Relaxed crystal structures

Fe2Ir (Cmcm), no spin, relaxed in r2SCAN:
{"group": "Cmcm", "cell": {"a": 2.592, "b": 13.195, "c": 4.024}, "sites": [["Fe", "4c", 0, 0.1194, 0.25], ["Fe", "4c", 0, 0.7738, 0.25], ["Ir", "4c", 0, 0.4372, 0.25]]}
